Relaxed structures: I4/mmm In(001) on Cmcm NbB(010)

1 cell of In(001) on 1 of NbB(010), with [010] along [001]; the film is strained by −0.4% and −4.3% in the plane and +5.3% along its normal. The learned potential PET-MAD placed the film on the substrate, for up to three pairs of terminations. DFT then relaxed up to 6 Å on each side of the interface, with the rest of the substrate held and the rest of the film rigid, and the same atoms of each slab alone.

The strained slab of I4/mmm In(001) alone (In5), relaxed in r2SCAN+rVV10:
5
Lattice="3.1642 0 0 0 3.2922 0 0 0 23.04" pbc="T T F"
In 2.314 1.682 6.457
In 0.742 0.032 9.013
In 2.36 1.684 11.515
In 0.777 0.03 13.953
In 2.359 1.679 16.397
